Relaxed structures: Ru3Rh on amorphous HfSiO4

The learned potential PET-MAD made the oxide and the electrode by melting and quenching. DFT then relaxed the atoms toward forces of 0.1 eV/Å.

A periodic stack of oxide and electrode (Hf19O76Rh22Ru67Si19), relaxed in r2SCAN:
203
Lattice="10.5 0 0 0 10.5 0 0 0 27.6757" pbc="T T T"
O 1.176 0.364 0.204
Si 10.228 1.169 0.297
O 6.943 1.934 0.528
O 5.896 8.493 0.453
O 2.252 8.342 0.589
Si 7.249 7.581 0.831
O 8.753 8.199 0.808
Hf 0.101 7.559 1.034
Hf 5.88 0.324 1.077
O 0.498 5.608 1.098
O 4.495 5.84 1.148
O 3.863 0.535 1.563
O 9.685 1.307 1.783
Hf 2.21 9.871 2.002
O 7.382 10.097 2.017
O 9.065 3.967 2.198
O 0.32 9.173 2.332
O 6.293 4.177 2.391
Si 4.828 4.86 2.396
Si 10.241 5.023 2.409
O 7.042 7.11 2.375
O 3.753 3.621 2.538
Hf 7.598 2.721 2.628
O 9.593 6.526 2.837
O 5.82 1.499 2.9
Hf 9.042 10.171 2.969
Hf 3.916 1.837 3.234
O 3.285 8.787 3.246
O 1.961 0.815 3.449
Si 8.2 7.137 3.509
O 0.73 4.583 3.597
O 4.625 5.784 3.704
O 8.585 1.281 4.078
O 8.575 8.582 4.058
O 1.676 7.208 4.584
O 7.76 6.142 4.655
Si 2.875 8.281 4.737
O 7.68 3.52 4.911
Si 2.086 0.703 5.128
O 3.444 1.607 5.221
Hf 1.239 5.437 5.299
Si 4.396 5.904 5.285
O 4.101 7.507 5.52
O 2.351 9.638 5.501
Si 7.271 4.949 5.585
O 0.7 1.289 5.741
Hf 9.306 2.226 5.742
O 3.113 5.037 5.779
O 5.715 5.241 5.998
O 10.265 4.029 6.197
O 0.068 6.406 6.709
O 8.058 5.19 7
Si 9.672 5.16 7.269
Rh 1.807 7.17 7.918
Ru 0.792 1.348 7.987
Ru 8.582 1.347 8.038
Ru 3.459 1.356 8.043
Ru 6.042 1.323 8.081
Rh 6.058 5.189 8.636
Ru 3.29 5.284 8.727
O 9.948 4.828 8.789
Rh 2.095 9.733 8.964
Ru 9.946 9.816 9.023
Ru 4.721 9.816 9.07
Ru 7.316 9.795 9.059
Ru 2.105 3.052 9.51
Ru 4.715 3.094 9.479
Ru 7.32 3.026 9.565
Ru 9.963 2.959 9.604
Ru 3.423 7.58 9.919
Ru 6.012 7.592 9.983
Rh 8.641 7.629 9.982
Ru 0.76 7.624 10.052
Rh 0.761 0.894 10.534
Ru 3.382 0.918 10.529
Ru 6.05 0.917 10.56
Ru 8.653 0.885 10.608
Ru 4.73 5.383 10.796
Ru 7.321 5.447 10.844
Ru 9.962 5.503 10.819
Ru 2.045 5.406 10.854
Ru 2.114 9.22 11.608
Ru 4.712 9.203 11.594
Ru 7.331 9.197 11.583
Ru 9.937 9.221 11.59
Ru 0.805 3.232 11.814
Ru 3.407 3.207 11.782
Ru 8.642 3.21 11.802
Ru 6.016 3.265 11.788
Ru 0.769 6.98 12.541
Ru 3.397 7.006 12.538
Ru 6.027 7.041 12.543
Ru 8.667 7.013 12.518
Ru 4.699 1.022 12.788
Rh 7.336 1.005 12.837
Ru 2.091 1.051 12.773
Rh 9.97 1.022 12.866
Ru 2.099 4.815 13.373
Ru 4.705 4.824 13.355
Rh 7.338 4.831 13.372
Ru 9.965 4.809 13.365
Ru 0.784 9.278 13.848
Ru 3.419 9.293 13.851
Ru 6.033 9.264 13.897
Ru 8.659 9.267 13.896
Rh 6.017 2.719 14.349
Ru 0.796 2.72 14.412
Ru 3.404 2.718 14.358
Ru 8.671 2.736 14.46
Ru 2.105 7.226 14.864
Ru 4.729 7.188 14.903
Ru 7.334 7.212 14.894
Ru 9.959 7.2 14.858
Rh 4.719 0.6 15.424
Ru 7.378 0.524 15.469
Ru 2.074 0.637 15.464
Ru 9.976 0.613 15.488
Ru 2.127 4.406 15.947
Ru 9.982 4.382 15.937
Ru 4.673 4.451 15.915
Rh 7.341 4.451 15.93
Ru 0.838 9.049 16.465
Rh 3.414 8.957 16.523
Ru 5.992 8.993 16.506
Ru 8.679 9.007 16.472
Ru 0.771 2.386 16.978
Ru 8.673 2.408 16.992
Rh 0.791 6.39 17.015
Ru 3.374 2.402 17.057
Rh 6.028 2.446 17.117
Ru 3.426 6.365 17.071
Ru 6.076 6.435 17.108
Ru 8.669 6.414 17.076
Ru 2.104 0.267 17.919
Rh 4.682 0.267 17.995
Rh 7.338 0.314 18.032
Rh 10.013 0.263 17.999
Ru 4.674 4.44 18.292
Rh 2.152 4.412 18.393
Rh 7.274 4.392 18.431
Rh 9.98 4.415 18.428
Rh 10.08 8.122 18.478
Rh 7.398 8.091 18.656
O 7.613 9.895 19.86
O 6.896 5.14 20.421
Si 7.481 6.673 20.414
O 8.901 6.476 21.285
O 3.562 5.356 21.534
O 0.254 8.434 21.46
Hf 6.855 9.417 21.517
O 5.044 10.118 21.451
O 6.409 7.264 21.623
O 5.729 3.241 21.805
O 0.935 5.905 21.761
Hf 5.479 5.217 21.925
Si 10.263 6.973 21.898
O 7.34 0.896 22.307
Si 2.202 5.101 22.363
O 2.744 9.417 22.398
O 1.778 3.569 22.501
Si 4.013 10.38 22.639
Si 6.686 2.382 22.736
O 0.485 0.795 22.751
O 3.463 1.374 22.804
O 8.188 3.075 22.949
O 8.295 9 22.982
Hf 0.967 9.35 23.066
Hf 9.15 1.424 23.354
O 10.082 7.28 23.628
Hf 1.988 2.153 23.835
O 5.402 5.151 23.904
O 2.437 5.687 23.898
Si 8.525 7.863 24.094
O 4.807 9.98 24.064
O 6.037 2.197 24.213
O 7.709 6.526 24.31
O 10.371 2.579 24.596
O 1.796 8.326 24.656
O 8.194 0.835 25.083
O 0.044 10.145 25.065
O 2.885 3.271 25.159
O 2.721 0.499 25.321
Hf 3.93 4.903 25.276
Hf 1.106 6.485 25.334
O 8.45 8.662 25.523
Si 4.245 10.374 25.525
O 10.442 4.943 25.753
Hf 6.876 5.506 25.794
Si 9.071 10.131 25.764
Si 9.83 3.47 25.87
O 8.179 3.664 25.897
Hf 6.606 2.261 26.092
O 5.154 6.535 26.068
O 5.552 3.93 26.294
O 3.771 9.091 26.429
Hf 1.698 9.433 26.372
O 5.326 0.632 26.516
O 2.701 6.141 26.471
O 0.355 7.814 26.704
O 10.251 2.58 27.172
O 9.2 0.084 27.285
O 7.378 6.32 27.481
Hf 4.139 7.302 27.577

A periodic stack of oxide and electrode (Hf19O76Rh22Ru67Si19), relaxed in r2SCAN:
203
Lattice="10.5 0 0 0 10.5 0 0 0 27.1031" pbc="T T T"
Hf 9.765 4.027 0.014
O 8.666 0.291 0.362
O 2.318 9.738 0.422
O 1.177 3.622 0.535
O 1.522 6.851 0.506
O 4.951 0.087 0.557
O 3.626 4.595 0.561
O 3.279 1.914 0.917
O 7.224 8.137 1.038
Si 2.65 3.444 1.104
Hf 5.404 8.693 1.163
Hf 0.941 8.674 1.261
Hf 8.34 6.59 1.48
O 9.549 2.35 1.703
Si 9.284 0.764 1.765
O 9.355 4.798 1.901
O 6.714 5.569 2.094
O 5.847 2.974 2.225
O 0.134 10.445 2.169
Hf 4.773 1.397 2.308
O 4.241 7.758 2.514
O 9.689 7.713 2.614
O 2.793 3.439 2.73
O 5.916 10.203 2.803
Si 6.331 4.327 3.042
O 8.337 0.584 3.075
O 2.055 9.06 3.212
Hf 9.511 3.492 3.439
Si 3.301 8.091 3.735
Si 7.181 10.195 3.828
O 7.633 3.861 3.885
O 0.682 4.569 3.897
O 0.947 2.04 4.042
Si 1.834 3.452 4.023
O 7.659 8.663 4.039
O 5.12 4.747 4.078
Si 9.174 8.053 4.159
Hf 0.936 10.479 4.206
O 4.311 1.375 4.262
O 2.59 6.844 4.517
O 10.065 9.246 4.783
O 4.102 8.899 4.891
O 9.143 6.681 4.991
O 6.857 0.468 5.204
O 2.866 3.71 5.242
Si 4.363 4.342 5.438
O 9.635 3.462 5.621
O 2.007 10.188 5.816
Hf 5.28 1.314 5.974
Si 2.632 6.536 6.118
Si 3.306 9.345 6.245
O 5.262 3.308 6.286
Hf 9.828 5.336 6.278
O 4.035 5.689 6.359
O 1.248 5.861 6.576
O 2.867 7.932 6.958
O 4.357 10.315 6.968
Ru 10.191 2.395 7.278
Rh 0.292 10.298 8.093
Ru 1.768 2.382 8.37
Rh 4.714 3.359 8.555
Ru 4.832 6.032 8.588
Ru 8.654 6.51 8.64
Ru 8.703 1.256 8.789
Ru 8.929 3.933 8.763
Ru 0.594 5.557 8.794
Rh 8.606 9.134 8.832
Ru 4.207 0.757 8.89
Ru 2.651 7.245 9.368
Ru 6.555 7.515 9.509
Ru 0.205 7.95 9.539
Ru 2.835 4.561 9.569
Ru 6.425 9.996 9.578
Ru 6.497 2.064 9.69
Ru 6.715 4.821 9.848
Ru 2.143 9.805 9.887
Ru 0.265 1.068 10.21
Ru 0.614 3.557 10.364
Ru 4.465 8.729 10.497
Ru 2.746 2.006 10.634
Ru 9.229 5.337 10.813
Ru 8.813 2.638 11.004
Ru 8.492 0.131 11.136
Rh 4.129 6.113 11.095
Ru 4.895 0.647 11.232
Ru 4.931 3.515 11.187
Ru 1.2 5.981 11.233
Ru 8.796 7.877 11.255
Ru 2.309 8.099 11.772
Ru 6.488 6.713 11.929
Ru 0.281 9.714 12.048
Ru 6.563 9.307 12.145
Ru 6.773 1.814 12.244
Ru 2.552 3.973 12.201
Ru 2.704 0.105 12.318
Rh 7.346 4.307 12.373
Ru 0.86 1.921 12.69
Rh 10.33 4.343 12.945
Ru 4.495 7.765 13.07
Ru 0.174 7.241 13.184
Ru 4.222 2.146 13.284
Rh 4.896 5.039 13.426
Ru 8.419 6.346 13.475
Ru 8.891 2.122 13.553
Ru 8.758 8.971 13.566
Rh 2.521 6.257 13.806
Ru 4.558 10.138 14.037
Rh 1.823 8.99 14.162
Ru 7.032 0.333 14.289
Ru 10.296 0.222 14.443
Rh 6.381 2.957 14.5
Ru 6.452 8.359 14.558
Ru 2.357 1.022 14.714
Ru 2.702 3.681 14.685
Ru 8.807 4.285 15.188
Ru 0.677 5.207 15.309
Ru 6.678 5.793 15.316
Rh 0.399 2.602 15.352
Rh 4.378 7.14 15.699
Rh 9.545 7.279 15.656
Ru 4.265 2.005 16.042
Ru 4.539 4.57 16.054
Ru 1.791 7.298 16.133
Rh 8.399 1.83 16.179
Ru 8.517 9.804 16.209
Ru 3.161 9.504 16.352
Rh 5.681 10.176 16.362
Rh 0.562 9.534 16.593
Ru 6.801 3.782 16.814
Ru 6.939 7.835 16.961
Ru 1.978 3.82 17.142
Ru 1.783 1.232 17.232
Ru 9.859 3.617 17.472
Ru 8.346 5.679 17.487
Ru 0.355 6.012 17.666
Ru 3.156 6.02 17.817
Ru 5.704 5.787 17.922
Rh 9.724 0.759 17.995
Rh 6.427 1.6 18.02
Rh 9.252 8.182 18.084
Ru 4.792 8.482 18.073
Ru 4.013 0.532 18.156
Ru 4.552 3.325 18.229
Rh 2.14 8.326 18.442
Rh 7.22 9.806 18.512
Rh 7.181 3.884 19.181
O 0.127 0.767 20.222
O 1.039 8.631 20.354
O 10.096 3.424 20.666
O 4.523 2.707 20.819
O 9.996 6.074 20.92
O 7.726 4.652 21.072
Si 0.37 9.909 21.088
Si 0.305 2.092 21.237
O 1.919 2.279 21.31
Si 9.304 4.684 21.37
Hf 5.821 4.073 21.588
O 9.508 9.103 21.623
Si 3.446 2.025 21.808
Hf 0.522 7.353 21.987
O 3.718 0.446 22.07
O 4.605 5.486 22.127
O 2.494 7.813 22.402
O 1.201 10.123 22.5
O 10.051 1.544 22.562
O 1.354 5.584 22.915
O 9.486 4.554 22.993
O 3.708 2.815 23.221
O 6.585 3.569 23.326
Hf 8.485 9.04 23.321
Hf 3.156 9.552 23.316
O 6.894 10.258 23.251
Hf 3.316 6.242 23.367
O 7.287 7.467 23.362
O 1.095 3.095 23.762
Si 0.41 4.517 23.768
O 10.1 7.679 23.824
O 4.603 7.865 23.841
Hf 0.615 1.208 24.253
Si 6.096 7.497 24.464
O 9.356 10.31 24.744
Si 6.241 10.356 24.721
O 4.625 0.029 24.783
Si 3.506 3.165 24.794
O 2.061 10.266 24.822
O 3.271 4.797 24.897
O 2.171 7.093 25.084
Hf 6.473 4.058 25.183
O 5.99 6.028 25.155
O 0.188 4.981 25.309
O 6.548 8.838 25.362
O 7.13 0.965 25.543
O 2.47 2.123 25.499
O 4.905 2.932 25.595
Hf 0.213 7.1 25.725
O 9.879 1.948 25.797
Si 8.714 0.787 25.923
Hf 3.336 0.489 26.442
O 7.95 3.667 26.366
Hf 3.177 6.251 26.669
O 10.264 8.651 26.83
O 9.217 6.12 26.864
O 4.48 7.639 26.884

A periodic stack of oxide and electrode (Hf19O76Rh22Ru67Si19), relaxed in r2SCAN:
203
Lattice="10.5 0 0 0 10.5 0 0 0 26.7177" pbc="T T T"
Hf 7.66 2.866 0.229
Hf 0.464 1.771 0.494
Si 1.118 8.817 0.722
O 9.038 1.671 0.803
O 2.226 5.176 0.794
Hf 9.154 6.382 0.79
O 7.14 9.718 0.82
O 0.201 7.617 1.233
Si 4.166 8.653 1.316
O 4.337 7.058 1.443
O 2.6 9.022 1.377
O 0.35 10.199 1.449
O 1.979 2.071 1.707
O 7.67 7.145 1.745
O 9.581 4.95 2.114
O 7.054 3.061 2.328
O 4.256 3.433 2.287
Hf 3.361 5.59 2.257
O 5.025 9.378 2.495
Hf 7.223 8.824 2.627
Si 2.956 2.506 2.86
Si 5.721 3.648 3.048
Si 10.227 10.214 3.059
O 9.07 9.133 3.173
O 5.531 5.273 3.257
O 9.575 1.142 3.509
O 2.331 6.528 3.602
O 3.58 1.322 3.723
O 2.214 3.698 3.696
Si 9.44 5.134 3.689
O 6.814 0.237 4.014
O 0.99 9.869 4.012
Hf 7.844 1.895 4.223
O 7.911 5.245 4.22
O 10.235 6.435 4.201
O 6.487 7.643 4.202
O 10.075 3.796 4.42
Si 6.509 6.075 4.408
Hf 4.769 10.407 4.363
O 5.871 2.933 4.471
Si 1.24 6.496 4.791
O 3.397 9.075 4.788
Si 1.135 3.693 4.976
Si 1.864 9.274 5.238
O 1.448 5.134 5.668
O 1.297 7.818 5.704
O 1.374 2.386 5.823
O 5.966 5.549 5.855
O 7.685 2.453 6.131
O 4.692 0.576 6.265
O 4.007 3.243 6.538
O 1.805 10.25 6.541
Hf 5.913 3.595 6.575
Hf 2.929 1.609 6.87
Ru 6.404 6.823 7.728
Ru 8.72 5.226 7.792
Ru 8.206 8.86 7.878
Ru 5.521 0.063 8.124
Ru 4.207 8.38 8.127
Rh 10.347 7.293 8.171
Ru 10.017 0.497 8.307
Ru 8.279 2.721 8.293
Ru 1.638 9.344 8.492
Rh 1.313 2.504 8.934
Ru 0.648 4.952 8.867
Rh 6.398 4.635 9.049
Ru 2.24 6.918 9.043
Rh 3.222 4.454 9.102
Rh 5.003 2.375 9.303
Rh 7.712 0.333 9.546
Ru 3.238 0.568 9.492
Ru 8.234 6.963 9.539
Ru 6.316 8.594 9.501
Ru 4.832 6.558 9.818
Rh 9.724 9.109 9.948
Ru 8.901 4.466 10.145
Ru 9.63 2.055 10.263
Ru 0.948 0.405 10.415
Ru 3.425 8.706 10.531
Ru 5.313 0.053 10.731
Ru 7.145 2.677 10.659
Ru 0.138 6.566 10.71
Ru 2.849 2.64 10.957
Ru 4.856 4.272 11.165
Ru 2.869 5.893 11.338
Ru 0.695 4.051 11.406
Ru 6.951 5.985 11.417
Ru 1.094 8.71 11.735
Rh 7.9 8.724 11.713
Ru 5.481 8.028 11.951
Ru 3.022 0.194 12.13
Ru 7.259 0.68 12.204
Ru 9.767 0.023 12.294
Ru 9.071 2.743 12.615
Ru 4.832 2.097 12.694
Rh 9.192 5.422 12.688
Rh 1.142 1.866 12.904
Rh 6.732 3.929 12.994
Ru 3.139 8.04 13.072
Rh 2.948 3.984 13.162
Ru 1.198 6.152 13.163
Rh 4.889 5.9 13.256
Rh 9.786 8.05 13.532
Ru 5.2 10.132 13.517
Ru 7.359 7.067 13.666
Rh 1.206 9.86 14.036
Ru 0.416 4.02 14.243
Ru 7.69 9.552 14.269
Ru 3.25 1.193 14.528
Rh 6.652 1.585 14.5
Ru 9.326 1.176 14.598
Rh 8.421 3.663 14.933
Ru 5.006 3.546 15.012
Ru 9.181 6.035 15.24
Ru 3.317 6.382 15.234
Ru 5.533 8.036 15.154
Ru 1.021 7.263 15.421
Rh 3.233 9.132 15.467
Ru 6.547 5.508 15.581
Ru 0.95 1.587 15.701
Ru 2.597 3.637 15.669
Ru 10.071 9.403 16.043
Ru 5.191 0.202 16.142
Ru 7.889 8.036 16.311
Ru 7.858 0.29 16.559
Ru 0.375 4.739 16.674
Ru 6.933 2.72 16.768
Ru 2.756 0.577 17.079
Ru 4.396 4.941 17.128
Ru 9.456 2.46 17.156
Ru 4.39 2.449 17.271
Ru 4.111 7.589 17.293
Ru 8.385 4.779 17.383
Ru 9.961 7.062 17.394
Ru 1.674 8.689 17.448
Ru 2.072 6.215 17.694
Ru 6.152 9.021 17.688
Ru 0.301 0.475 17.886
Rh 1.575 2.729 17.899
Rh 6.398 6.47 17.949
Rh 8.887 9.267 18.382
Rh 6.168 0.977 18.459
Ru 6.024 3.918 18.668
O 1.874 5.758 19.594
Hf 8.141 5.312 20.085
O 7.287 7.09 20.28
O 0.099 7.738 20.366
O 5.818 9.446 20.482
Si 0.776 6.291 20.615
O 6.579 4.243 20.708
O 10.106 5.125 20.833
O 8.6 9.308 20.751
O 3.116 10.33 20.769
Si 7.145 8.553 20.978
O 0.507 10.214 21.185
O 1.538 2.136 21.313
O 3.972 7.772 21.302
Si 4.321 9.331 21.269
Si 10.085 8.907 21.409
Si 1.855 0.56 21.533
O 5.157 1.855 21.712
Hf 5.118 3.762 22.125
O 1.477 6.242 22.091
O 3.215 4.409 22.187
Hf 1.123 3.924 22.281
O 6.983 8.389 22.559
O 7.787 1.237 22.753
O 4.603 9.881 22.794
O 9.606 3.304 22.884
Hf 3.491 6.562 22.864
O 10.058 8.284 22.891
O 5.335 5.648 23.029
O 2.105 0.4 23.189
Hf 5.901 0.898 23.306
O 2.321 8.34 23.397
Si 8.931 1.982 23.561
O 7.974 5.669 23.585
O 10.17 1.007 23.936
Hf 6.575 7.047 23.907
O 1.671 2.867 23.959
O 5.547 2.904 24.019
O 0.518 5.086 23.971
Si 1.238 1.326 24.224
Hf 0.75 7.284 24.217
O 4.64 7.774 24.237
Hf 3.527 9.387 24.551
Hf 9.174 4.657 24.684
O 2.542 6.155 24.689
O 4.218 0.955 24.834
O 8.311 2.68 24.933
O 6.537 10.235 24.909
Si 4.724 2.404 25.393
Hf 1.965 4.488 25.641
O 9.882 6.51 25.579
O 1.497 0.903 25.749
O 6.99 7.776 25.722
O 3.598 3.441 25.802
O 1.396 8.681 25.818
O 0.268 3.501 26.226
Si 6.458 9.252 26.168
O 8.13 4.764 26.522
O 4.744 9.15 26.544
O 5.821 2.288 26.566

A periodic stack of oxide and electrode (Hf19O76Rh22Ru67Si19), relaxed in r2SCAN:
203
Lattice="10.5 0 0 0 10.5 0 0 0 26.8098" pbc="T T T"
O 3.449 4.284 0.23
Si 10.379 2.628 0.327
O 2.802 0.638 0.415
O 10.432 1.009 0.475
O 6.242 3.501 0.496
Hf 4.537 2.515 0.563
O 9.39 7.666 0.55
Si 7.753 3.747 0.936
O 1.333 5.612 0.96
O 8.07 5.296 1.086
O 6.563 8.474 1.16
Hf 0.672 7.433 1.393
O 2.929 7.425 1.604
O 8.899 9.899 1.609
O 0.301 3.176 1.81
O 1.135 9.623 1.804
Si 10.264 0.153 1.863
O 5.742 1.309 1.857
Si 2.685 10.427 1.895
Hf 8.052 7.009 2.04
O 4.058 9.643 1.971
O 3.36 2.577 2.134
Hf 2.264 4.151 2.105
O 7.971 2.866 2.409
Si 6.615 2.046 2.987
O 3.586 5.347 2.981
O 9.908 6.871 2.957
Si 3.397 6.94 3.13
Hf 5.619 9.43 3.115
O 10.28 0.969 3.238
O 2.467 0.582 3.373
O 7.179 5.894 3.499
O 4.713 7.722 3.637
O 7.58 8.502 3.562
O 1.01 4.504 3.75
O 7.106 0.705 3.829
Hf 10.029 2.971 3.809
O 5.94 3.05 4.028
O 1.988 7.164 3.978
O 4.704 10.379 4.592
O 9.15 4.657 4.739
Hf 0.431 6.134 4.679
Si 3.335 0.689 4.768
Si 7.766 5.532 4.914
Si 8.479 8.593 4.9
O 10.028 9.032 4.898
O 0.854 2.37 5.178
O 3.612 2.207 5.336
Si 7.547 0.792 5.43
O 8.966 1.569 5.355
O 8.467 7.01 5.534
Hf 0.308 0.364 5.555
O 2.284 0.039 5.847
O 7.685 9.704 5.816
Hf 5.393 3.312 5.934
O 6.749 4.882 5.987
O 6.456 1.553 6.328
O 3.821 4.538 6.312
O 1.062 5.177 6.32
Hf 2.153 3.428 6.434
Ru 5.182 7.565 7.508
Ru 7.771 7.589 7.615
Ru 2.496 0.708 8.036
Rh 5.205 0.829 8.024
Rh 10.345 0.75 8.06
Ru 3.874 5.346 8.298
Ru 6.497 5.303 8.317
Ru 9.072 5.32 8.428
Ru 1.18 5.396 8.405
Ru 3.864 9.21 8.918
Ru 1.2 9.191 8.972
Ru 6.443 9.181 8.998
Ru 9.097 9.183 8.971
Ru 2.483 3.185 9.234
Ru 5.165 3.194 9.226
Ru 7.817 3.228 9.323
Ru 10.406 3.232 9.275
Ru 2.524 7.031 9.799
Ru 10.396 7.039 9.845
Ru 5.172 6.94 9.896
Ru 7.792 6.924 9.984
Ru 1.224 1.001 10.199
Ru 3.852 1.018 10.197
Ru 6.47 1.002 10.271
Ru 9.024 1.034 10.266
Ru 3.834 4.765 10.797
Ru 6.453 4.814 10.83
Ru 1.217 4.805 10.883
Ru 9.092 4.811 10.877
Rh 2.537 9.333 11.186
Ru 5.182 9.338 11.217
Ru 7.766 9.328 11.215
Rh 10.406 9.351 11.203
Ru 5.152 2.649 11.862
Rh 2.535 2.658 11.853
Rh 7.766 2.665 11.872
Rh 10.4 2.656 11.871
Rh 3.833 7.141 12.118
Ru 1.225 7.139 12.152
Ru 6.462 7.168 12.187
Rh 9.109 7.159 12.2
Rh 1.223 0.47 12.83
Ru 3.876 0.461 12.84
Ru 6.472 0.462 12.873
Ru 9.077 0.456 12.859
Ru 2.526 4.948 13.142
Rh 5.154 4.972 13.119
Ru 10.405 4.98 13.14
Ru 7.783 5.014 13.173
Ru 2.551 8.804 13.806
Ru 5.15 8.822 13.814
Ru 10.411 8.825 13.813
Ru 7.787 8.79 13.883
Ru 1.243 2.817 14.126
Ru 3.832 2.818 14.147
Ru 6.457 2.787 14.136
Ru 9.089 2.754 14.15
Rh 1.224 6.595 14.755
Rh 3.833 6.629 14.769
Ru 6.483 6.628 14.773
Ru 9.1 6.632 14.761
Ru 2.536 0.644 15.09
Ru 5.185 0.59 15.148
Ru 7.806 0.576 15.134
Ru 10.395 0.662 15.089
Rh 10.42 4.396 15.738
Ru 7.779 4.457 15.699
Ru 2.553 4.422 15.795
Rh 5.159 4.444 15.761
Ru 6.434 8.882 16.04
Ru 1.258 9.009 16.006
Ru 3.873 8.927 16.134
Ru 9.126 8.912 16.062
Ru 6.473 2.322 16.634
Ru 3.855 2.244 16.665
Rh 1.234 2.229 16.773
Rh 9.073 2.281 16.752
Ru 5.183 6.774 16.971
Rh 7.759 6.799 17.006
Ru 10.335 6.637 17.065
Rh 2.566 6.762 17.099
Ru 2.546 0.126 17.526
Ru 10.481 0.122 17.529
Rh 5.125 0.144 17.647
Ru 6.517 4.635 17.915
Ru 9.06 4.662 17.912
Rh 1.196 4.627 18.052
Rh 3.907 4.553 18.073
Ru 0.84 8.286 18.316
O 10.106 8.802 19.959
O 4.271 3.639 20.117
O 6.184 1.747 20.179
O 7.872 10.24 20.32
Si 5.67 3.16 20.817
Si 9.254 9.824 20.972
Si 6.612 0.466 21.075
O 1.322 3.819 21.095
O 6.839 4.247 21.062
O 10.499 6.297 21.152
O 5.375 9.909 21.173
Si 0.131 7.853 21.284
O 10.183 0.436 21.643
O 2.633 1.201 21.692
Hf 3.023 3.136 21.741
O 1.422 8.663 21.753
O 9.252 8.53 22.083
O 2.821 5.633 22.241
O 5.107 2.922 22.369
O 7.103 0.862 22.55
Hf 0.815 5.054 22.536
O 4.137 7.949 22.539
Hf 1.4 0.031 22.566
Si 5.207 9.158 22.616
O 6.643 8.551 23
Hf 6.772 4.609 23.071
Si 3.848 6.469 23.137
O 8.2 5.905 23.443
O 5.199 5.705 23.499
O 10.417 3.574 23.634
O 2.391 3.58 23.699
O 4.704 10.312 23.688
O 0.555 6.869 23.786
Hf 8.242 7.814 23.821
O 1.44 1.21 24.279
Hf 6.286 1.4 24.3
O 2.045 9.243 24.262
Si 1.125 2.824 24.412
O 6.987 3.2 24.371
O 3.04 6.76 24.606
Si 1.598 7.711 24.649
O 9.41 9.033 24.92
Hf 3.408 10.448 25.376
O 4.542 1.631 25.498
O 7.064 8.022 25.601
O 7.279 0.414 25.665
O 0.95 3.082 26.023
O 4.571 9.046 26.105
O 1.526 7.684 26.263
Hf 8.351 9.464 26.485
Si 5.743 8.029 26.585
Hf 3.167 6.223 26.724
O 8.88 3.084 26.782
O 5.103 6.58 26.767
